Relaxed point defects in Dy2Ge2O7 (Fd-3m)

Each is one defect in a periodic cell, named by the atoms that it adds and removes. Nearby atoms may have rearranged, and its site needn't be the most stable one. Unless it was free, the lattice is the bulk crystal's, which may come from another functional.

Dy in place of one O atom (Dy17Ge16O55, charge -3), loosely relaxed in r2SCAN:
88
Lattice="0 9.9095 0 -9.9095 0 0 0 0 9.9095" pbc="T T T"
Dy -5.002 0.135 0.042
Dy -9.778 4.906 0.037
Ge -2.449 7.461 0.001
O -1.215 8.692 0.718
O -6.882 1.075 1.105
O -0.867 1.212 1.148
O -8.844 3.027 1.099
O -3.665 1.319 1.213
O -3.6 4.206 1.215
O -8.591 6.241 1.207
O -1.681 6.226 1.224
O -5.703 6.323 1.214
O -3.681 8.232 1.223
O -8.693 9.044 1.152
O -6.332 3.586 1.425
O -1.246 3.742 1.692
O -6.162 8.678 1.702
Ge -0.207 2.415 2.416
Dy -0.034 7.404 2.414
Ge -7.493 9.717 2.421
Dy -2.502 9.877 2.418
Dy -4.577 2.717 2.526
Ge -2.436 5.019 2.452
Dy -7.183 5.347 2.524
Ge -4.888 7.48 2.453
Dy -7.451 2.484 2.806
O -8.979 0.936 2.99
O -3.718 6.193 3.185
O -6.374 0.836 3.586
O -9.11 3.543 3.586
O -1.228 5.764 3.651
O -1.288 8.618 3.668
O -4.139 8.684 3.653
O -1.242 1.737 3.754
O -3.164 3.849 3.777
O -6.054 6.754 3.781
O -8.163 8.681 3.763
O -3.586 1.269 3.905
O -8.634 6.332 3.894
Ge -9.848 5.021 4.95
Dy -2.549 7.359 4.894
Dy -0.037 9.87 4.859
Ge -4.881 0.058 4.954
Ge -2.567 2.448 4.957
Ge -7.461 7.343 4.958
Dy -5.002 4.91 5.071
Dy -7.204 2.669 5.637
O -7.021 5.759 5.845
O -4.149 2.886 5.852
O -1.534 3.634 5.914
O -6.278 8.366 5.927
O -8.705 1.193 6.027
O -1.828 1.137 6.097
O -8.777 8.075 6.095
O -3.78 6.131 6.234
O -1.004 6.397 6.211
O -3.515 8.918 6.21
O -1.07 8.84 6.742
O -8.536 3.74 6.847
O -6.156 1.356 6.876
O -5.951 3.955 6.991
Dy -0.211 2.341 7.262
Dy -7.569 9.685 7.267
Ge -0.064 7.442 7.413
Ge -2.462 9.849 7.416
Ge -7.414 5.042 7.549
Dy -2.314 5.106 7.506
Dy -4.803 7.595 7.509
Ge -4.862 2.497 7.561
O -8.807 6.161 8.144
O -3.736 1.11 8.154
O -6.303 6.256 8.346
O -3.654 3.616 8.355
O -1.23 0.78 8.64
O -9.128 8.671 8.642
O -1.036 3.722 8.679
O -1.186 6.723 8.74
O -3.183 8.723 8.738
O -6.183 8.872 8.687
O -8.601 1.303 8.972
O -3.649 6.261 9.122
O -5.753 2.15 9.183
O -7.769 4.148 9.169
Dy -2.441 2.512 9.801
Ge -4.962 4.944 9.772
Dy -7.395 7.466 9.8
Ge -9.893 0.013 9.852
Ge -7.408 2.502 9.857

Dy in place of one O atom (Dy17Ge16O55, charge +2, atomic moments summing to 0.9 μB), loosely relaxed in r2SCAN:
88
Lattice="0 9.9095 0 -9.9095 0 0 0 0 9.9095" pbc="T T T"
Dy -2.501 2.512 0.045
Ge -4.893 4.933 0.013
Dy -7.343 0.148 0.147
Dy -0.057 4.975 0.053
Ge -7.474 2.744 0.176
O -1.372 8.682 0.736
O -6.151 3.801 0.873
O -3.83 1.225 1.224
O -8.655 6.224 1.231
O -5.687 6.194 1.202
O -3.678 8.123 1.192
O -0.847 1.273 1.274
O -3.691 4.205 1.263
O -1.688 6.187 1.254
O -8.922 9.156 1.276
O -8.765 3.416 1.352
O -6.136 8.702 1.543
O -1.296 3.733 1.756
Ge -4.964 7.464 2.42
Dy -2.502 0.045 2.511
Ge -0.073 2.537 2.537
Ge -2.483 4.995 2.51
Dy -9.9 7.488 2.45
Dy -4.856 2.564 2.565
Dy -7.48 5.017 2.572
Ge -7.473 0.177 2.743
O -3.738 6.219 3.232
O -8.766 1.352 3.416
O -4.207 8.714 3.646
O -1.297 1.757 3.731
O -6.211 3.737 3.737
O -3.262 3.746 3.746
O -1.259 5.743 3.74
O -6.211 6.707 3.662
O -1.245 8.702 3.704
O -6.151 0.873 3.801
O -9.19 3.773 3.772
O -8.182 8.726 3.758
O -3.691 1.263 4.205
O -8.69 6.229 4.194
Ge -4.893 0.013 4.933
Ge -7.424 7.407 4.923
Dy -2.449 7.412 4.92
Dy -0.058 0.053 4.973
Ge -2.483 2.51 4.994
Dy -7.479 2.572 5.016
Dy -4.94 4.957 4.957
Ge -0.027 4.984 4.983
O -6.131 8.624 5.649
O -1.258 3.741 5.742
O -3.682 9.123 6.139
O -8.656 1.232 6.224
O -5.686 1.202 6.194
O -1.689 1.254 6.185
O -3.737 3.232 6.219
O -8.69 4.195 6.228
O -6.647 6.163 6.162
O -3.675 6.173 6.172
O -0.751 6.211 6.212
O -8.625 8.168 6.181
O -1.18 8.68 6.644
O -6.21 3.662 6.707
Dy -7.317 9.79 7.127
Ge -2.441 9.889 7.34
Ge -7.424 4.924 7.406
Dy -2.45 4.921 7.412
Ge -9.87 7.439 7.438
Dy -4.927 7.369 7.367
Ge -4.964 2.421 7.464
Dy -9.902 2.451 7.487
O -3.677 1.192 8.121
O -8.625 6.182 8.167
O -3.149 8.528 8.528
O -6.13 5.649 8.624
O -1.371 0.738 8.68
O -6.134 1.544 8.703
O -4.207 3.646 8.714
O -1.245 3.705 8.703
O -8.182 3.76 8.726
O -1.18 6.645 8.681
O -9.12 8.687 8.682
O -6.154 8.659 8.659
O -3.682 6.139 9.123
O -8.921 1.28 9.157
Dy -4.498 9.705 9.704
Dy -7.316 7.126 9.79
Ge -2.442 7.34 9.889
Ge -0.219 9.894 9.893

Dy in place of one O atom (Dy17Ge16O55, charge +4, atomic moments summing to 0.7 μB), loosely relaxed in r2SCAN:
88
Lattice="0 9.9095 0 -9.9095 0 0 0 0 9.9095" pbc="T T T"
Dy -7.422 0.043 0.042
Ge -0.259 0.043 0.042
Dy -2.507 2.538 0.043
Ge -4.886 4.925 0.001
Dy -0.082 4.986 0.056
O -6.174 3.73 0.82
O -1.334 8.673 0.775
O -3.806 1.233 1.232
O -8.657 6.228 1.227
O -5.69 6.207 1.198
O -3.732 8.142 1.192
O -0.888 1.286 1.286
O -8.69 3.329 1.306
O -3.701 4.205 1.263
O -1.707 6.197 1.257
O -8.881 9.292 1.438
O -6.263 8.85 1.645
O -1.255 3.746 1.738
Dy -2.507 0.043 2.537
Ge -0.048 2.517 2.516
Ge -2.469 4.983 2.506
Ge -4.937 7.426 2.463
Dy -0.015 7.445 2.48
Dy -4.84 2.566 2.566
Dy -7.483 4.98 2.554
Ge -7.498 9.898 2.778
O -3.723 6.201 3.241
O -8.689 1.307 3.327
O -6.217 6.698 3.647
O -6.174 0.82 3.728
O -1.256 1.739 3.744
O -9.178 3.739 3.738
O -6.2 3.73 3.73
O -3.233 3.73 3.729
O -1.242 5.736 3.73
O -4.201 8.699 3.651
O -1.245 8.694 3.716
O -8.231 8.653 3.825
O -3.701 1.263 4.204
O -8.675 6.185 4.197
Ge -4.886 0.001 4.925
Dy -4.925 4.946 4.946
Ge -7.423 7.355 4.942
Dy -2.436 7.402 4.934
Dy -0.082 0.057 4.985
Ge -2.469 2.507 4.982
Dy -7.483 2.554 4.979
Ge -0.02 4.968 4.968
O -6.123 8.609 5.621
O -1.242 3.73 5.736
O -8.657 1.228 6.228
O -5.689 1.197 6.206
O -1.707 1.257 6.195
O -3.722 3.241 6.201
O -8.675 4.197 6.184
O -6.619 6.16 6.16
O -3.678 6.173 6.172
O -0.749 6.207 6.207
O -8.615 8.146 6.218
O -3.679 9.123 6.152
O -6.217 3.647 6.698
O -1.164 8.698 6.677
Dy -7.306 9.758 7.047
Ge -4.937 2.463 7.425
Dy -0.016 2.481 7.444
Ge -7.423 4.942 7.355
Dy -2.436 4.935 7.402
Ge -9.88 7.436 7.436
Dy -4.886 7.378 7.378
Ge -2.448 9.9 7.357
O -3.731 1.193 8.139
O -8.616 6.218 8.146
O -6.122 5.621 8.608
O -3.144 8.572 8.571
O -1.334 0.776 8.672
O -4.201 3.652 8.698
O -1.245 3.716 8.694
O -8.23 3.824 8.653
O -1.164 6.677 8.697
O -6.171 8.665 8.664
O -6.261 1.644 8.848
O -9.069 8.778 8.778
O -3.679 6.153 9.123
O -8.881 1.438 9.291
Dy -4.524 9.745 9.742
Dy -7.307 7.047 9.756
Ge -7.498 2.777 9.898
Ge -2.448 7.358 9.9

Dy in place of one O atom (Dy17Ge16O55, charge -2, atomic moments summing to 0.9 μB), loosely relaxed in r2SCAN:
88
Lattice="0 9.9095 0 -9.9095 0 0 0 0 9.9095" pbc="T T T"
Dy -4.981 0.109 0.026
Dy -9.804 4.897 0.038
O -1.203 8.649 0.718
O -0.897 1.184 1.127
O -8.89 3.023 1.074
O -6.853 1.125 1.178
O -3.666 1.302 1.206
O -3.643 4.202 1.239
O -8.594 6.191 1.248
O -1.692 6.21 1.207
O -5.699 6.352 1.248
O -3.677 8.239 1.23
O -8.683 9.048 1.16
O -6.459 3.65 1.378
O -1.29 3.73 1.662
O -6.138 8.729 1.746
Ge -0.272 2.399 2.381
Ge -2.468 5.015 2.446
Dy -0.041 7.391 2.433
Ge -7.501 9.752 2.446
Dy -2.514 9.88 2.436
Dy -4.642 2.69 2.477
Ge -4.872 7.511 2.478
Dy -7.154 5.391 2.584
Dy -7.564 2.571 2.831
O -9.008 0.943 2.99
O -3.71 6.21 3.213
O -9.262 3.605 3.611
O -6.496 0.914 3.673
O -1.255 1.706 3.746
O -1.23 5.748 3.65
O -8.202 8.602 3.706
O -1.258 8.632 3.678
O -4.115 8.691 3.702
O -3.184 3.838 3.769
O -6.047 6.806 3.805
O -3.599 1.309 3.885
O -8.636 6.21 4.107
Dy -0.025 0 4.869
Ge -2.549 2.444 4.938
Ge -0.001 4.923 4.916
Dy -2.496 7.408 4.943
Ge -4.872 0.058 5.021
Dy -4.94 4.929 5.036
Ge -7.434 7.407 4.988
Dy -7.021 2.512 5.583
O -1.382 3.669 5.797
O -4.075 2.932 5.909
O -6.271 8.54 5.878
O -6.765 6.01 6.004
O -8.656 1.21 6.054
O -1.765 1.183 6.141
O -8.754 8.118 6.127
O -3.717 6.148 6.222
O -0.811 6.234 6.158
O -3.579 8.965 6.229
O -8.568 4.016 6.316
O -1.17 8.699 6.669
O -5.98 3.924 6.948
O -6.107 1.318 6.996
Dy -0.057 2.427 7.291
Dy -7.592 9.691 7.343
Ge -0.04 7.408 7.406
Ge -2.45 9.85 7.421
Ge -7.418 5.049 7.468
Dy -2.325 5.094 7.501
Dy -4.895 7.524 7.467
Ge -4.838 2.515 7.613
O -3.689 1.14 8.185
O -8.792 6.134 8.156
O -3.664 3.658 8.387
O -6.333 6.153 8.481
O -1.168 0.753 8.587
O -9.158 8.624 8.646
O -1.055 3.718 8.653
O -1.22 6.698 8.685
O -3.203 8.711 8.719
O -6.186 8.816 8.702
O -8.021 3.853 8.818
O -8.576 1.222 9.019
O -3.676 6.259 9.111
O -5.716 2.18 9.245
Dy -2.447 2.486 9.785
Ge -4.986 4.958 9.783
Ge -7.404 2.486 9.876
Dy -7.395 7.463 9.862
Ge -2.465 7.453 9.895
Ge -9.894 9.891 9.854

Dy in place of one Ge atom (Dy17Ge15O56, charge -1), loosely relaxed in r2SCAN:
88
Lattice="0 9.9095 0 -9.9095 0 0 0 0 9.9095" pbc="T T T"
Dy -9.904 0.007 0.005
Dy -0.003 4.953 0
Ge -2.499 7.41 0.041
O -6.197 3.714 0.766
O -1.36 8.548 0.965
O -6.708 1.214 1.212
O -3.742 1.238 1.237
O -8.697 3.202 1.212
O -3.739 4.186 1.249
O -1.746 6.128 1.219
O -8.672 6.168 1.237
O -5.723 6.172 1.249
O -3.78 8.165 1.22
O -0.98 1.363 1.362
O -8.545 8.932 1.361
O -1.22 3.784 1.744
O -6.125 8.691 1.744
Dy -4.973 2.47 2.469
Ge -0.045 2.5 2.499
Dy -7.44 4.937 2.467
Ge -2.486 4.955 2.483
Ge -4.956 7.424 2.483
Dy -0.001 7.415 2.495
Ge -7.41 9.865 2.499
Dy -2.497 9.904 2.493
O -8.698 1.212 3.2
O -3.717 6.194 3.252
O -6.197 0.767 3.712
O -9.143 3.713 3.712
O -6.195 3.716 3.714
O -3.254 3.714 3.713
O -1.252 5.722 3.737
O -6.196 6.656 3.713
O -4.189 8.658 3.737
O -1.24 8.669 3.735
O -1.22 1.746 3.782
O -8.165 8.689 3.781
O -3.739 1.25 4.185
O -8.659 6.171 4.186
Dy -7.44 2.47 4.936
Dy -0.006 9.907 4.949
Ge -4.955 0 4.953
Ge -2.486 2.485 4.953
Dy -4.958 4.953 4.952
Ge -0.001 4.955 4.953
Ge -7.425 7.424 4.953
Dy -2.467 7.443 4.966
O -1.253 3.739 5.72
O -6.172 8.658 5.72
O -1.746 1.221 6.128
O -8.689 8.165 6.128
O -8.673 1.238 6.165
O -5.724 1.25 6.171
O -3.716 3.254 6.193
O -8.66 4.187 6.17
O -6.656 6.194 6.193
O -3.716 6.194 6.19
O -0.767 6.195 6.194
O -3.715 9.142 6.195
O -6.196 3.714 6.655
O -1.216 8.694 6.704
Ge -2.5 0.042 7.409
Ge -4.956 2.485 7.423
Dy -0.003 2.495 7.412
Ge -7.425 4.955 7.422
Dy -2.468 4.97 7.44
Ge -9.869 7.41 7.409
Dy -4.938 7.442 7.44
Dy -7.416 9.906 7.41
O -3.781 1.221 8.163
O -8.689 6.129 8.163
O -1.361 0.968 8.548
O -8.943 8.549 8.548
O -6.126 1.746 8.689
O -4.188 3.739 8.656
O -1.24 3.737 8.67
O -8.165 3.783 8.688
O -6.171 5.722 8.656
O -1.217 6.702 8.692
O -6.173 8.669 8.669
O -3.207 8.694 8.692
O -8.546 1.363 8.931
O -3.715 6.196 9.141
Ge -7.41 2.5 9.864
Dy -2.498 2.494 9.905
Ge -4.955 4.955 9.908
Dy -7.417 7.41 9.904
Dy -4.959 9.908 9.907

Ge in place of one O atom (Dy16Ge17O55, charge +2), loosely relaxed in r2SCAN:
88
Lattice="0 9.9095 0 -9.9095 0 0 0 0 9.9095" pbc="T T T"
Ge -4.956 4.921 0.007
O -1.252 8.68 0.717
O -6.189 3.625 0.789
O -8.725 9.288 1.053
O -3.812 1.229 1.246
O -0.779 1.293 1.183
O -8.783 3.45 1.212
O -1.689 6.203 1.232
O -8.66 6.263 1.22
O -3.646 8.139 1.236
O -3.714 4.205 1.259
O -5.684 6.099 1.264
Ge -7.853 0.952 1.523
O -1.323 3.744 1.694
O -6.036 8.495 1.655
Dy -2.471 0.013 2.462
Ge -0.108 2.617 2.477
Dy -7.44 4.97 2.454
Ge -2.457 4.987 2.478
Ge -4.844 7.312 2.466
Dy -0.03 7.424 2.454
Dy -4.758 2.613 2.579
Ge -6.836 9.493 2.889
O -8.724 1.423 3.098
O -3.666 6.171 3.281
O -1.252 1.758 3.706
O -6.186 3.728 3.705
O -3.212 3.745 3.742
O -9.18 3.771 3.73
O -1.208 5.75 3.689
O -6.158 6.666 3.727
O -4.196 8.689 3.694
O -1.225 8.69 3.694
O -8.123 8.625 3.76
O -6.035 0.818 3.885
O -3.646 1.239 4.246
O -8.65 6.206 4.201
Dy -0.03 0.022 4.961
Ge -2.455 2.499 4.987
Dy -7.452 2.573 4.984
Ge -9.906 4.987 4.953
Dy -4.957 4.952 4.994
Ge -7.406 7.37 5.014
Dy -2.443 7.428 4.957
Ge -4.844 0.009 5.071
O -1.246 3.752 5.716
O -6.158 8.658 5.718
O -8.66 1.256 6.123
O -1.689 1.244 6.182
O -3.719 3.239 6.212
O -8.662 4.218 6.181
O -6.631 6.169 6.216
O -3.699 6.201 6.184
O -0.765 6.209 6.175
O -8.65 8.184 6.179
O -3.666 9.104 6.213
O -5.684 1.213 6.282
O -1.208 8.695 6.634
O -6.206 3.695 6.691
Dy -7.44 0.022 7.414
Dy -0.021 2.497 7.387
Ge -7.432 4.959 7.426
Dy -2.478 4.952 7.432
Ge -9.906 7.431 7.396
Dy -4.957 7.391 7.433
Ge -2.457 9.907 7.397
Ge -4.957 2.468 7.464
O -3.715 1.215 8.179
O -8.662 6.204 8.167
O -1.324 0.781 8.641
O -8.227 3.756 8.63
O -1.246 6.669 8.632
O -3.212 8.642 8.639
O -9.181 8.654 8.615
O -4.199 3.7 8.684
O -1.246 3.711 8.674
O -6.206 5.694 8.689
O -6.186 8.68 8.657
O -6.191 1.687 8.758
O -8.783 1.263 8.936
O -3.719 6.173 9.145
Ge -7.495 2.578 9.807
Dy -7.452 7.401 9.811
Dy -4.759 9.805 9.772
Ge -0.108 9.908 9.767
Dy -2.497 2.484 9.9
Dy -0.022 4.997 9.888
Ge -2.454 7.398 9.885

Ge in place of one O atom (Dy16Ge17O55, charge +4), relaxed in r2SCAN:
88
Lattice="0 9.9095 0 -9.9095 0 0 0 0 9.9095" pbc="T T T"
Dy -2.486 2.526 0.013
Ge -4.917 4.977 0.008
Dy -0.087 4.974 0.004
Ge -2.467 7.376 0.006
Ge -7.295 0.351 0.35
O -6.157 3.717 0.814
O -1.265 8.635 0.786
O -8.592 9.184 1.133
O -0.762 1.21 1.211
O -8.63 3.21 1.199
O -3.702 4.211 1.249
O -8.7 6.173 1.248
O -5.724 6.216 1.227
O -1.722 6.171 1.244
O -3.716 8.171 1.23
O -3.754 1.258 1.257
O -1.229 3.701 1.705
O -6.223 8.717 1.817
Dy -2.485 0.014 2.525
Ge -0.002 2.453 2.453
Dy -7.446 4.97 2.531
Ge -2.472 4.957 2.487
Dy -0.073 7.335 2.524
Ge -4.947 7.419 2.504
Dy -4.806 2.579 2.578
Ge -7.408 9.769 2.821
O -8.629 1.2 3.21
O -3.721 6.187 3.253
O -6.156 0.815 3.714
O -1.229 1.705 3.701
O -9.154 3.685 3.684
O -6.18 3.73 3.729
O -3.219 3.723 3.723
O -1.24 5.708 3.709
O -6.214 6.672 3.722
O -4.194 8.681 3.724
O -1.26 8.65 3.714
O -8.294 8.587 3.789
O -3.701 1.249 4.21
O -8.674 6.152 4.2
Ge -0.015 4.942 4.942
Ge -4.917 0.009 4.976
Dy -0.088 0.005 4.974
Dy -7.446 2.532 4.968
Ge -2.472 2.487 4.957
Dy -4.962 4.977 4.976
Ge -7.452 7.366 4.982
Dy -2.499 7.426 4.964
O -1.24 3.709 5.707
O -6.212 8.674 5.691
O -8.7 1.249 6.172
O -5.724 1.227 6.214
O -1.722 1.244 6.171
O -3.72 3.253 6.188
O -8.674 4.2 6.152
O -6.649 6.215 6.215
O -3.775 6.25 6.248
O -0.786 6.183 6.183
O -8.668 8.162 6.208
O -3.743 9.141 6.218
O -1.246 8.675 6.64
O -6.213 3.723 6.671
Dy -7.454 9.836 7.228
Dy -0.072 2.524 7.335
Ge -2.467 0.006 7.376
Ge -4.948 2.504 7.419
Ge -7.453 4.983 7.365
Dy -2.5 4.964 7.425
Dy -4.976 7.445 7.445
Ge -0.036 7.417 7.416
O -3.717 1.229 8.17
O -8.669 6.207 8.162
O -1.265 0.786 8.635
O -8.293 3.789 8.587
O -3.176 8.625 8.625
O -6.223 1.82 8.714
O -4.194 3.725 8.68
O -1.261 3.714 8.65
O -6.212 5.693 8.673
O -1.247 6.641 8.675
O -9.223 8.659 8.66
O -6.384 8.931 8.93
O -3.742 6.218 9.141
O -8.594 1.133 9.182
Ge -7.407 2.821 9.77
Dy -7.456 7.228 9.834
Dy -4.581 9.809 9.809
Ge -0.171 9.846 9.846

Ge in place of one O atom (Dy16Ge17O55, charge +6), loosely relaxed in r2SCAN:
88
Lattice="0 9.9095 0 -9.9095 0 0 0 0 9.9095" pbc="T T T"
Dy -2.486 2.532 0.007
Dy -0.123 4.969 0.016
Ge -7.337 0.131 0.144
O -6.23 3.902 0.833
O -1.278 8.63 0.773
O -0.767 1.216 1.211
O -3.734 4.229 1.241
O -8.703 6.167 1.22
O -1.734 6.163 1.236
O -5.724 6.382 1.184
O -3.718 8.161 1.242
O -8.613 9.225 1.151
O -3.687 1.268 1.268
O -8.659 3.228 1.261
O -6.244 9.586 1.561
O -1.242 3.695 1.688
Dy -2.485 0.009 2.532
Ge -0.038 2.463 2.461
Ge -2.452 4.923 2.476
Ge -4.816 7.318 2.523
Dy -0.069 7.336 2.501
Dy -4.832 2.558 2.551
Dy -7.465 4.999 2.555
Ge -7.46 9.889 2.881
O -8.651 1.263 3.22
O -3.677 6.138 3.287
O -1.24 1.688 3.694
O -9.168 3.691 3.69
O -6.184 3.728 3.724
O -3.215 3.681 3.679
O -1.226 5.694 3.692
O -6.201 6.707 3.656
O -8.239 8.573 3.732
O -1.256 8.634 3.71
O -4.26 8.695 3.662
O -6.223 0.836 3.888
O -3.733 1.244 4.228
O -8.673 6.157 4.191
Ge -2.451 2.478 4.92
Ge -0.013 4.933 4.931
Ge -7.434 7.342 4.95
Dy -0.124 0.016 4.968
Dy -7.463 2.557 4.994
Dy -4.939 4.959 4.955
Dy -2.456 7.402 4.979
Ge -4.925 9.906 4.997
O -1.224 3.693 5.692
O -6.197 8.634 5.692
O -3.674 3.291 6.135
O -8.704 1.223 6.163
O -1.735 1.238 6.163
O -8.671 4.191 6.156
O -6.635 6.167 6.165
O -3.765 6.234 6.232
O -0.793 6.172 6.172
O -8.683 8.117 6.158
O -3.723 9.123 6.189
O -5.726 1.187 6.378
O -1.229 8.67 6.635
O -6.197 3.66 6.702
Dy -7.513 9.727 7.138
Ge -4.812 2.526 7.311
Dy -0.069 2.504 7.334
Ge -7.432 4.95 7.34
Dy -2.455 4.983 7.402
Dy -4.944 7.433 7.429
Ge -0.041 7.399 7.4
Ge -2.46 9.898 7.365
O -8.683 6.155 8.118
O -3.723 1.241 8.162
O -1.277 0.776 8.628
O -8.23 3.725 8.57
O -1.256 3.711 8.634
O -6.194 5.696 8.629
O -3.172 8.603 8.602
O -4.264 3.661 8.694
O -1.229 6.636 8.669
O -9.198 8.654 8.653
O -6.396 8.908 8.903
O -3.721 6.189 9.12
O -8.597 1.149 9.218
O -6.238 1.553 9.676
Dy -7.508 7.137 9.727
Dy -4.52 9.82 9.827
Ge -7.464 2.878 9.897
Ge -4.926 5 9.904
Ge -2.459 7.366 9.897
Ge -0.199 9.855 9.853

Ge in place of one O atom (Dy16Ge17O55, charge -2), loosely relaxed in r2SCAN:
88
Lattice="0 9.9095 0 -9.9095 0 0 0 0 9.9095" pbc="T T T"
Dy -2.426 2.53 0.014
Dy -7.399 7.698 0.161
O -1.408 8.713 0.719
O -6.226 3.822 0.756
Ge -6.739 0.812 0.875
O -3.605 1.238 1.192
O -0.747 1.267 1.249
O -3.728 4.184 1.226
O -8.636 6.239 1.215
O -5.683 6.187 1.22
O -1.724 6.19 1.23
O -3.784 8.171 1.176
O -8.783 3.412 1.278
O -8.986 8.993 1.329
O -1.293 3.715 1.725
O -6.362 8.419 1.993
Dy -4.958 2.41 2.411
Ge -0.035 2.511 2.511
Ge -2.499 4.941 2.47
Dy -7.409 4.987 2.453
Ge -4.966 7.394 2.492
Dy -0.048 7.381 2.481
Dy -2.476 9.907 2.485
Ge -7.577 9.86 2.698
O -3.703 6.195 3.222
O -8.796 1.275 3.421
O -1.312 1.732 3.685
O -9.176 3.738 3.736
O -6.208 3.657 3.661
O -3.253 3.736 3.721
O -1.268 5.7 3.723
O -4.173 8.659 3.691
O -1.237 8.67 3.733
O -6.242 0.746 3.838
O -6.174 6.563 3.784
O -8.301 8.64 3.835
O -3.738 1.235 4.173
O -8.691 6.195 4.197
Ge -2.498 2.477 4.92
Dy -4.961 4.896 4.898
Dy -2.487 7.422 4.938
Dy -7.416 2.444 4.975
Ge -0.012 4.954 4.957
Ge -7.433 7.403 4.989
Dy -9.899 9.873 5.027
Ge -4.964 9.89 4.959
O -1.268 3.723 5.694
O -6.151 8.601 5.682
O -3.699 6.128 6.124
O -3.678 9.129 6.129
O -8.634 1.207 6.235
O -5.683 1.22 6.186
O -1.699 1.232 6.158
O -3.704 3.237 6.169
O -8.693 4.189 6.202
O -6.69 6.165 6.186
O -0.763 6.193 6.193
O -8.645 8.174 6.236
O -6.19 3.743 6.6
O -1.2 8.661 6.648
Dy -5.014 7.332 7.349
Ge -4.943 2.497 7.377
Dy -0.038 2.472 7.381
Ge -7.433 4.971 7.42
Dy -2.475 4.951 7.417
Ge -9.87 7.426 7.438
Ge -2.454 9.878 7.364
Dy -7.42 0.13 7.679
O -3.677 1.24 8.086
O -8.664 6.197 8.184
O -6.183 1.836 8.521
O -3.183 8.516 8.492
O -4.157 3.708 8.648
O -8.249 3.778 8.645
O -6.155 5.677 8.612
O -6.078 8.584 8.583
O -1.374 0.717 8.695
O -1.207 3.752 8.653
O -1.214 6.663 8.668
O -9.161 8.679 8.696
O -8.958 1.315 8.991
O -3.689 6.145 9.123
Dy -4.596 9.845 9.638
Ge -7.561 2.655 9.908
Dy -9.881 5.041 9.869
Ge -4.961 4.958 9.889
Ge -2.498 7.399 9.878
Ge -0.079 9.904 9.906

Ge in place of one O atom (Dy16Ge17O55, charge +3, atomic moments summing to 0.8 μB), loosely relaxed in r2SCAN:
88
Lattice="0 9.9095 0 -9.9095 0 0 0 0 9.9095" pbc="T T T"
Dy -2.514 2.504 0.013
Ge -4.922 4.967 0
Dy -0.075 4.997 0.009
Ge -7.402 0.401 0.455
O -6.158 3.704 0.825
O -1.304 8.646 0.781
O -3.809 1.228 1.229
O -0.799 1.228 1.236
O -8.656 3.259 1.232
O -3.707 4.209 1.248
O -8.676 6.203 1.23
O -5.721 6.205 1.225
O -1.723 6.187 1.239
O -3.746 8.167 1.209
O -8.726 9.189 1.2
O -1.244 3.715 1.712
O -6.25 8.7 1.801
Dy -2.516 0.011 2.506
Ge -0.026 2.479 2.481
Dy -7.454 4.984 2.529
Ge -2.469 4.967 2.482
Ge -4.955 7.42 2.492
Dy -0.045 7.38 2.498
Dy -4.803 2.571 2.573
Ge -7.414 9.838 2.822
O -3.718 6.192 3.235
O -8.671 1.235 3.283
O -6.146 0.837 3.728
O -1.25 1.716 3.712
O -9.16 3.71 3.703
O -6.196 3.716 3.719
O -3.222 3.726 3.724
O -1.232 5.721 3.706
O -6.206 6.67 3.717
O -4.198 8.683 3.705
O -1.245 8.681 3.7
O -8.273 8.619 3.787
O -3.704 1.249 4.212
O -8.67 6.178 4.2
Ge -0.007 4.956 4.949
Dy -2.465 7.417 4.94
Ge -4.917 0.003 4.976
Dy -0.066 0.013 4.995
Dy -7.453 2.531 4.997
Ge -2.47 2.485 4.966
Dy -4.951 4.959 4.955
Ge -7.439 7.387 4.982
O -1.232 3.71 5.717
O -6.206 8.682 5.663
O -8.675 1.234 6.217
O -5.717 1.224 6.22
O -1.722 1.243 6.187
O -3.717 3.238 6.193
O -8.67 4.208 6.169
O -6.638 6.196 6.192
O -3.683 6.166 6.163
O -0.761 6.191 6.188
O -8.652 8.177 6.217
O -3.715 9.126 6.186
O -6.208 3.719 6.673
O -1.233 8.677 6.652
Dy -7.395 9.827 7.315
Ge -4.953 2.495 7.423
Dy -0.056 2.506 7.368
Dy -2.467 4.944 7.416
Ge -7.441 4.99 7.379
Dy -4.922 7.383 7.378
Ge -0.011 7.431 7.423
Ge -2.48 9.903 7.383
O -3.74 1.211 8.171
O -8.652 6.228 8.172
O -1.289 0.789 8.643
O -8.289 3.798 8.604
O -6.139 8.601 8.607
O -3.181 8.624 8.622
O -6.25 1.802 8.712
O -4.195 3.705 8.682
O -1.251 3.701 8.679
O -6.208 5.659 8.678
O -1.231 6.657 8.674
O -9.196 8.701 8.675
O -3.718 6.183 9.125
O -8.692 1.228 9.24
Ge -7.432 2.816 9.802
Dy -7.392 7.301 9.826
Dy -4.71 9.768 9.765
Ge -2.485 7.382 9.901
Ge -0.208 9.862 9.865
